Relaxed crystal structures

Cs2TaCl4F2 (C2/m), relaxed in r2SCAN+rVV10:
{"group": "C2/m", "cell": {"a": 9.613, "b": 10.295, "c": 7.079, "beta": 133.27}, "sites": [["Cs", "4g", 0, 0.221, 0], ["Ta", "2c", 0, 0, 0.5], ["Cl", "4h", 0, 0.2379, 0.5], ["Cl", "4i", 0.2752, 0, 0.9692], ["F", "4i", 0.1624, 0, 0.4338]]}

Gd2H4S (R-3m), relaxed in r2SCAN+rVV10:
{"group": "R-3m", "cell": {"a": 3.757, "c": 20.977}, "sites": [["Gd", "6c", 0, 0, 0.2442], ["H", "6c", 0, 0, 0.137], ["H", "6c", 0, 0, 0.4328], ["S", "3a", 0, 0, 0]]}

Ba2NiMoO6 (Fm-3m), relaxed in r2SCAN+rVV10:
{"group": "Fm-3m", "cell": {"a": 8.019}, "sites": [["Ba", "8c", 0.25, 0.25, 0.25], ["Ni", "4a", 0, 0, 0], ["Mo", "4b", 0.5, 0.5, 0.5], ["O", "24e", 0.2599, 0, 0]]}

Al4V2O9 (P-3c1), relaxed in r2SCAN+rVV10:
{"group": "P-3c1", "cell": {"a": 4.862, "c": 13.21}, "sites": [["Al", "4d", "1/3", "2/3", 0.0182], ["Al", "4d", "1/3", "2/3", 0.3159], ["V", "4c", 0, 0, 0.1459], ["O", "6f", 0.3189, 0, 0.25], ["O", "12g", 0.027, 0.3761, 0.9185]]}

TlPdF6 (P-1), relaxed in r2SCAN+rVV10:
{"group": "P-1", "cell": {"a": 4.941, "b": 5.063, "c": 5.644, "alpha": 66.42, "beta": 64.17, "gamma": 62.39}, "sites": [["Tl", "1a", 0, 0, 0], ["Pd", "1h", 0.5, 0.5, 0.5], ["F", "2i", 0.098, 0.4329, 0.7412], ["F", "2i", 0.257, 0.9172, 0.2499], ["F", "2i", 0.4474, 0.7295, 0.7342]]}

TlPdF6 (C2/c), relaxed in r2SCAN+rVV10:
{"group": "C2/c", "cell": {"a": 5.164, "b": 8.549, "c": 9.974, "beta": 91.88}, "sites": [["Tl", "4a", 0, 0, 0], ["Pd", "4e", 0, 0.3409, 0.25], ["F", "8f", 0.1448, 0.4969, 0.8681], ["F", "8f", 0.1616, 0.1835, 0.3675], ["F", "8f", 0.1679, 0.1645, 0.8746]]}

YPdF6 (P-1), relaxed in r2SCAN+rVV10:
{"group": "P-1", "cell": {"a": 4.847, "b": 5.204, "c": 5.771, "alpha": 66.64, "beta": 63.19, "gamma": 62.73}, "sites": [["Y", "1a", 0, 0, 0], ["Pd", "1h", 0.5, 0.5, 0.5], ["F", "2i", 0.0939, 0.4186, 0.7429], ["F", "2i", 0.2745, 0.904, 0.2473], ["F", "2i", 0.4299, 0.7277, 0.7337]]}
